Relaxed structures from a DFT study of As on P's site at the In core of the 90° Shockley partial in InP (F-43m)

They can include metastable forms and reference structures, such as a clean host or a free molecule. Learned potentials proposed many of the starting structures, and made any amorphous part.

The defect in the dipole's cell (AsIn288P287, charge -2), relaxed in r2SCAN:
576
Lattice="20.4103 -20.5032 0.021 22.9027 20.5032 -0.0398 0 0 16.707" pbc="T T T"
P 21.225 -17.519 0.037
In 23.617 -16.657 0.028
P 16.28 -14.096 0.032
P 23.512 -14.098 0.014
In 18.695 -13.242 0.025
P 11.416 -10.674 0.036
P 18.673 -10.677 0.014
In 21.086 -9.823 0.006
P 21.133 -7.262 0
In 30.687 -6.452 -0.001
In 8.95 -6.369 0.026
In 16.332 -6.397 0.002
P 37.665 -3.886 0.022
P 8.834 -3.813 0.019
In 3.966 -2.98 0.029
P 39.737 -0.439 -0.004
In 8.185 0.414 0.039
P 36.879 2.934 0.025
In 39.286 3.841 0.01
In 17.38 3.911 -0.013
P 24.601 6.424 -0.015
P 31.886 6.354 0.031
P 17.443 6.453 -0.007
In 34.313 7.239 0.013
In 19.832 7.298 -0.014
In 27.025 7.265 -0.009
P 19.837 9.848 -0.003
P 27.053 9.827 -0.005
In 15.041 10.65 0.015
In 22.235 10.7 -0.009
In 29.473 10.682 0.01
P 29.439 13.246 -0.005
P 22.182 13.253 -0.003
In 17.375 14.075 0.001
In 24.585 14.106 -0.008
P 24.46 16.659 -0.01
In 19.619 17.512 -0.002
P 3.567 -0.44 0.096
In 1.148 0.431 0.052
In 31.891 3.767 0.078
P 14.998 13.192 0.062
In 33.118 -3.054 0.193
In 14.546 0.599 0.197
P 33.813 -0.643 0.716
In 12.06 0.593 1.47
As 12.759 -3.711 1.922
P 35.971 -0.52 1.941
In 12.67 -6.355 2.039
P 29.979 -0.498 1.957
P 22.945 -0.423 2.041
In 25.392 0.444 1.961
P 11.429 3.039 2.015
P 25.713 2.993 2.043
In 28.176 3.813 2.045
In 6.758 3.9 2.041
In 13.79 3.947 2.043
In 9.069 7.286 2.027
P 17.625 -17.512 2.13
In 20.029 -16.653 2.124
P 19.913 -14.095 2.11
P 27.086 -14.057 2.07
In 15.025 -13.279 2.121
In 22.316 -13.243 2.101
P 15.034 -10.694 2.107
P 22.282 -10.684 2.092
P 29.451 -10.678 2.068
In 31.863 -9.89 2.074
In 10.21 -9.777 2.128
In 17.458 -9.828 2.104
In 24.681 -9.822 2.086
P 31.848 -7.359 2.069
P 17.515 -7.258 2.103
P 24.712 -7.267 2.078
P 10.22 -7.191 2.115
In 19.94 -6.402 2.09
In 27.113 -6.423 2.069
P 27.209 -3.868 2.052
P 5.226 -3.816 2.128
P 20.097 -3.841 2.09
In 22.522 -2.964 2.064
In 29.607 -3.04 2.05
In 36.503 -3.01 2.122
In 15.346 -2.906 2.063
P 15.921 -0.417 2.119
In 18.291 0.443 2.102
In 40.86 0.437 2.101
P 4.398 2.979 2.09
P 18.514 2.997 2.075
In 35.561 3.685 2.117
In 20.906 3.869 2.072
P 35.508 6.301 2.091
P 21.006 6.425 2.077
P 28.245 6.385 2.07
P 13.844 6.48 2.073
In 30.682 7.229 2.124
In 16.247 7.277 2.082
In 23.409 7.287 2.076
P 16.244 9.82 2.098
P 23.436 9.845 2.083
P 30.701 9.813 2.098
In 18.631 10.687 2.087
In 25.848 10.7 2.084
P 18.574 13.236 2.093
P 25.812 13.261 2.085
In 20.963 14.099 2.085
In 28.228 14.127 2.089
P 20.832 16.648 2.082
In 23.218 17.513 2.074
P 22.865 20.06 2.08
In 34.224 -6.494 2.193
In 7.646 -2.911 2.155
In 4.804 0.434 2.16
P 33.036 2.863 2.215
P 34.161 -3.966 2.314
P 7.257 -0.371 2.265
In 32.327 0.371 2.497
P 12.321 -0.408 3.868
In 28.811 0.426 4.006
P 30.637 -4.073 4.118
In 26.081 -2.985 4.137
In 11.619 -2.867 4.138
P 26.423 -0.439 4.11
In 37.2 0.399 4.056
P 14.927 2.98 4.117
In 10.271 3.943 4.113
In 24.513 3.858 4.137
P 10.261 6.483 4.116
P 21.231 -17.519 4.211
In 23.627 -16.661 4.202
P 16.282 -14.103 4.204
P 23.508 -14.106 4.189
In 25.901 -13.25 4.176
In 18.696 -13.247 4.197
P 11.42 -10.686 4.208
P 18.676 -10.685 4.188
P 25.853 -10.698 4.172
In 28.251 -9.87 4.16
In 13.835 -9.782 4.191
In 21.087 -9.83 4.18
P 21.134 -7.271 4.173
P 28.244 -7.332 4.157
P 13.864 -7.198 4.169
In 30.659 -6.59 4.16
In 16.31 -6.367 4.187
In 23.538 -6.401 4.164
In 9.03 -6.24 4.208
P 37.689 -3.868 4.209
P 16.448 -3.802 4.202
P 23.675 -3.845 4.153
P 9.054 -3.632 4.221
In 3.935 -2.989 4.204
In 18.91 -2.962 4.179
P 3.55 -0.445 4.196
P 19.365 -0.428 4.228
P 39.682 -0.432 4.173
In 1.141 0.431 4.19
In 14.718 0.407 4.196
In 21.794 0.443 4.161
P 29.358 2.944 4.159
P 22.091 2.995 4.153
P 36.87 2.961 4.197
P 7.881 3.107 4.15
In 17.315 3.843 4.155
In 39.287 3.835 4.173
P 31.88 6.343 4.231
P 17.409 6.401 4.17
P 24.619 6.422 4.155
In 34.314 7.224 4.179
In 12.658 7.296 4.161
In 19.803 7.268 4.165
In 27.042 7.278 4.156
P 12.645 9.831 4.16
P 19.822 9.823 4.173
P 27.08 9.848 4.166
In 15.05 10.637 4.193
In 22.22 10.688 4.171
In 29.504 10.729 4.179
P 15.021 13.171 4.233
P 22.168 13.242 4.174
P 29.509 13.312 4.17
In 17.383 14.088 4.186
In 24.571 14.097 4.17
P 24.436 16.651 4.167
In 19.64 17.531 4.173
In 31.866 3.753 4.298
In 32.935 -3.12 4.399
In 8.371 0.59 4.396
P 32.241 -0.63 4.982
In 10.853 0.604 5.665
P 30.184 -0.647 5.88
In 27.106 -6.448 6.247
P 27.182 -3.896 6.232
In 29.584 -3.136 6.192
In 22.527 -2.973 6.247
P 36.149 -0.454 6.204
P 22.941 -0.434 6.249
In 40.874 0.437 6.25
In 25.345 0.463 6.225
P 18.487 2.985 6.247
P 25.693 3.007 6.237
P 11.438 3.051 6.181
In 20.893 3.85 6.237
In 13.828 3.868 6.221
In 28.14 3.853 6.222
P 13.84 6.422 6.232
P 21 6.411 6.249
In 9.069 7.279 6.217
In 23.406 7.272 6.242
P 17.612 -17.512 6.308
In 20.021 -16.66 6.299
P 19.906 -14.099 6.289
P 27.085 -14.065 6.277
In 15.07 -13.235 6.292
In 22.311 -13.249 6.279
P 15.054 -10.664 6.275
P 22.276 -10.69 6.271
P 29.451 -10.68 6.251
In 31.856 -9.87 6.272
In 10.22 -9.773 6.294
In 17.476 -9.817 6.275
In 24.674 -9.827 6.256
P 17.526 -7.256 6.262
P 24.701 -7.274 6.254
P 31.843 -7.336 6.273
P 10.231 -7.182 6.292
In 34.234 -6.503 6.335
In 19.949 -6.404 6.262
In 12.669 -6.301 6.274
P 5.197 -3.847 6.283
P 20.106 -3.848 6.255
P 12.743 -3.715 6.291
In 36.491 -2.995 6.286
In 7.603 -2.923 6.283
In 15.249 -2.906 6.303
P 7 -0.432 6.325
In 4.632 0.425 6.318
In 18.123 0.439 6.301
P 4.386 2.984 6.276
In 35.648 3.828 6.3
In 6.758 3.888 6.266
P 28.236 6.416 6.253
P 35.555 6.399 6.275
In 16.232 7.263 6.259
In 30.674 7.258 6.298
P 16.239 9.81 6.281
P 23.432 9.831 6.254
P 30.702 9.836 6.273
In 18.628 10.679 6.261
In 25.844 10.682 6.254
P 18.578 13.228 6.27
P 25.801 13.242 6.254
In 20.964 14.103 6.264
In 28.214 14.103 6.252
P 20.836 16.655 6.264
In 23.222 17.523 6.26
P 22.901 20.075 6.256
P 34.176 -3.972 6.42
P 15.663 -0.37 6.418
P 33.218 2.938 6.387
In 33.777 0.43 6.732
P 10.58 -0.433 8.036
In 29.139 0.426 8.122
P 26.635 -0.431 8.225
In 25.894 -13.203 8.349
P 25.867 -10.657 8.347
In 28.271 -9.827 8.336
P 28.286 -7.28 8.338
P 13.892 -7.232 8.338
In 23.543 -6.397 8.345
P 30.736 -3.904 8.32
P 16.483 -3.841 8.347
P 23.692 -3.837 8.336
In 18.926 -2.982 8.346
In 26.101 -2.957 8.316
In 11.269 -2.902 8.275
P 19.36 -0.448 8.339
P 39.737 -0.439 8.349
In 21.763 0.448 8.318
In 37.306 0.37 8.32
P 7.938 2.984 8.332
P 22.073 2.997 8.331
P 29.402 2.972 8.282
P 15.007 3.112 8.332
In 10.295 3.902 8.28
In 17.381 3.911 8.34
In 24.494 3.868 8.324
P 10.258 6.448 8.299
P 24.601 6.424 8.338
P 17.443 6.454 8.347
In 12.66 7.258 8.318
In 19.833 7.298 8.339
In 27.025 7.265 8.345
P 12.65 9.797 8.325
P 27.054 9.828 8.349
In 22.235 10.7 8.345
P 29.44 13.247 8.349
In 24.585 14.105 8.346
P 24.459 16.659 8.344
P 21.226 -17.519 8.39
In 23.617 -16.657 8.382
P 16.28 -14.096 8.387
P 23.512 -14.098 8.367
In 18.696 -13.242 8.379
P 11.417 -10.671 8.39
P 18.674 -10.677 8.369
In 13.842 -9.804 8.367
In 21.087 -9.824 8.36
P 21.133 -7.262 8.355
In 30.687 -6.452 8.352
In 8.95 -6.366 8.382
In 16.331 -6.395 8.355
P 37.665 -3.886 8.375
P 8.852 -3.81 8.382
In 3.964 -2.981 8.384
P 3.565 -0.44 8.45
In 1.147 0.431 8.405
In 8.191 0.408 8.397
P 36.879 2.934 8.378
In 31.892 3.768 8.432
In 39.286 3.84 8.364
P 31.887 6.356 8.385
In 34.314 7.242 8.367
P 19.837 9.848 8.35
In 15.041 10.65 8.368
In 29.475 10.683 8.364
P 14.997 13.193 8.415
P 22.181 13.253 8.35
In 17.375 14.075 8.355
In 19.619 17.512 8.351
In 33.118 -3.054 8.546
In 14.546 0.6 8.549
P 33.813 -0.643 9.07
In 12.059 0.601 9.82
P 12.755 -3.72 10.287
P 29.98 -0.498 10.311
P 35.972 -0.52 10.295
In 25.391 0.445 10.315
P 27.086 -14.057 10.423
P 22.284 -10.685 10.445
P 29.451 -10.676 10.421
In 31.863 -9.89 10.428
In 24.682 -9.822 10.439
P 31.848 -7.358 10.423
P 24.713 -7.268 10.432
In 19.939 -6.403 10.444
In 27.114 -6.423 10.422
In 12.672 -6.3 10.393
P 27.211 -3.868 10.405
P 20.094 -3.842 10.444
In 22.52 -2.964 10.418
In 29.609 -3.04 10.404
In 15.28 -2.926 10.414
P 22.944 -0.423 10.396
P 4.398 2.979 10.444
P 11.43 3.044 10.369
P 18.509 2.99 10.428
P 25.713 2.993 10.396
In 28.176 3.815 10.399
In 6.758 3.9 10.393
In 13.791 3.948 10.397
In 20.902 3.865 10.425
P 35.508 6.303 10.444
P 21.004 6.422 10.43
P 28.247 6.388 10.424
P 13.845 6.481 10.427
In 9.068 7.288 10.38
In 16.248 7.278 10.435
In 23.408 7.285 10.43
P 23.436 9.844 10.436
In 18.63 10.687 10.44
In 25.848 10.699 10.437
P 18.574 13.235 10.447
P 25.811 13.26 10.438
In 20.962 14.098 10.439
In 28.227 14.126 10.443
P 20.83 16.648 10.436
In 23.215 17.513 10.427
P 22.863 20.06 10.433
P 17.626 -17.512 10.484
In 20.029 -16.654 10.478
P 19.913 -14.095 10.464
In 15.025 -13.277 10.475
In 22.317 -13.243 10.454
P 15.035 -10.691 10.461
In 10.216 -9.765 10.481
In 17.459 -9.827 10.458
P 17.514 -7.257 10.457
P 10.231 -7.176 10.468
In 34.224 -6.493 10.546
P 5.225 -3.817 10.481
In 36.503 -3.01 10.476
In 7.647 -2.915 10.51
P 15.907 -0.439 10.469
In 4.801 0.434 10.512
In 18.277 0.433 10.453
In 40.859 0.436 10.454
In 35.562 3.686 10.47
In 30.684 7.234 10.477
P 16.243 9.82 10.452
P 30.706 9.82 10.452
P 7.252 -0.375 10.618
P 33.037 2.864 10.568
P 34.161 -3.966 10.668
In 32.327 0.372 10.85
P 12.323 -0.417 12.209
In 11.645 -2.883 12.44
In 28.812 0.426 12.359
In 37.2 0.399 12.41
P 23.508 -14.106 12.543
In 18.697 -13.247 12.55
In 25.901 -13.25 12.528
P 18.677 -10.685 12.54
P 25.853 -10.698 12.525
In 28.251 -9.87 12.514
In 13.833 -9.773 12.538
In 21.088 -9.831 12.533
P 21.135 -7.272 12.526
P 28.244 -7.331 12.511
P 13.859 -7.185 12.514
In 30.659 -6.59 12.514
In 16.308 -6.365 12.541
In 23.539 -6.401 12.517
P 30.638 -4.073 12.472
P 16.429 -3.8 12.545
P 23.677 -3.846 12.504
In 18.896 -2.961 12.525
In 26.082 -2.985 12.49
P 3.548 -0.445 12.549
P 26.424 -0.439 12.463
P 39.682 -0.432 12.527
In 1.139 0.431 12.544
In 14.718 0.405 12.546
In 21.789 0.443 12.513
P 29.358 2.945 12.513
P 14.927 2.977 12.47
P 22.089 2.994 12.506
P 7.88 3.11 12.503
In 17.315 3.841 12.508
In 39.288 3.834 12.526
In 10.269 3.947 12.467
In 24.512 3.858 12.491
P 17.409 6.4 12.523
P 24.619 6.422 12.508
P 10.261 6.487 12.469
In 34.314 7.226 12.532
In 12.658 7.296 12.514
In 19.802 7.267 12.518
In 27.042 7.278 12.509
P 12.645 9.832 12.514
P 19.821 9.822 12.526
P 27.081 9.849 12.519
In 15.05 10.638 12.546
In 22.219 10.687 12.524
In 29.505 10.73 12.532
P 22.168 13.242 12.528
P 29.51 13.313 12.523
In 17.383 14.088 12.54
In 24.57 14.097 12.524
P 24.433 16.65 12.519
In 19.64 17.531 12.526
P 21.23 -17.519 12.565
In 23.627 -16.661 12.555
P 16.283 -14.104 12.555
P 11.42 -10.683 12.56
In 9.03 -6.237 12.559
P 37.688 -3.869 12.563
P 9.067 -3.631 12.566
In 3.931 -2.989 12.555
P 19.358 -0.429 12.58
P 36.87 2.961 12.55
P 31.881 6.344 12.585
P 15.021 13.171 12.587
In 8.367 0.593 12.743
In 31.866 3.755 12.651
In 32.936 -3.12 12.753
P 32.241 -0.63 13.336
In 10.852 0.603 14.002
P 30.184 -0.647 14.233
In 29.584 -3.136 14.546
P 11.439 3.049 14.529
P 19.906 -14.099 14.642
P 27.084 -14.063 14.63
In 15.07 -13.236 14.642
In 22.311 -13.249 14.633
P 15.054 -10.665 14.619
P 22.276 -10.69 14.625
P 29.451 -10.68 14.605
In 31.856 -9.87 14.626
In 10.219 -9.773 14.648
In 17.476 -9.817 14.627
In 24.674 -9.828 14.61
P 17.526 -7.256 14.614
P 24.701 -7.274 14.607
P 31.843 -7.336 14.627
P 10.23 -7.183 14.643
In 19.949 -6.404 14.613
In 27.106 -6.448 14.601
In 12.669 -6.302 14.626
P 27.183 -3.896 14.585
P 5.194 -3.847 14.631
P 20.106 -3.848 14.598
P 12.74 -3.716 14.615
In 22.527 -2.973 14.596
In 36.491 -2.995 14.64
In 7.599 -2.922 14.624
P 36.149 -0.454 14.558
P 22.94 -0.434 14.6
In 40.874 0.437 14.604
In 25.344 0.462 14.578
P 4.385 2.984 14.63
P 18.486 2.984 14.601
P 25.693 3.006 14.59
In 20.893 3.849 14.591
In 6.756 3.891 14.618
In 13.829 3.867 14.573
In 28.14 3.853 14.576
P 13.84 6.422 14.585
P 20.999 6.41 14.602
P 28.236 6.416 14.606
P 35.555 6.399 14.628
In 9.069 7.279 14.572
In 16.232 7.263 14.613
In 23.406 7.271 14.596
P 16.239 9.809 14.634
P 23.432 9.831 14.607
P 30.702 9.836 14.627
In 18.628 10.678 14.615
In 25.844 10.682 14.607
P 18.578 13.227 14.623
P 25.8 13.242 14.607
In 20.964 14.103 14.618
In 28.214 14.103 14.605
P 20.836 16.655 14.618
In 23.222 17.523 14.614
P 22.901 20.075 14.611
P 17.612 -17.513 14.661
In 20.021 -16.66 14.653
In 34.234 -6.503 14.689
In 15.246 -2.907 14.656
P 6.998 -0.431 14.674
In 4.63 0.426 14.67
In 18.121 0.438 14.655
P 33.219 2.938 14.74
In 35.648 3.828 14.653
In 30.674 7.258 14.652
P 34.176 -3.972 14.774
P 15.66 -0.371 14.771
In 33.778 0.43 15.086
P 10.575 -0.413 16.377
In 29.139 0.425 16.475
In 11.232 -2.883 16.567
P 26.634 -0.431 16.578
P 29.402 2.971 16.635
In 10.297 3.897 16.631
In 25.894 -13.203 16.704
P 25.867 -10.656 16.701
In 13.845 -9.816 16.713
In 28.271 -9.827 16.691
P 28.285 -7.28 16.692
P 13.897 -7.247 16.682
In 23.542 -6.397 16.698
P 30.736 -3.904 16.674
P 16.499 -3.842 16.69
P 23.69 -3.836 16.686
In 18.939 -2.982 16.692
In 26.1 -2.957 16.668
P 19.363 -0.446 16.692
In 21.765 0.449 16.67
In 37.306 0.37 16.673
P 7.935 2.988 16.684
P 22.074 2.998 16.684
P 15.006 3.111 16.685
In 24.495 3.868 16.677
P 10.258 6.444 16.652
In 12.659 7.257 16.672
P 12.65 9.796 16.679
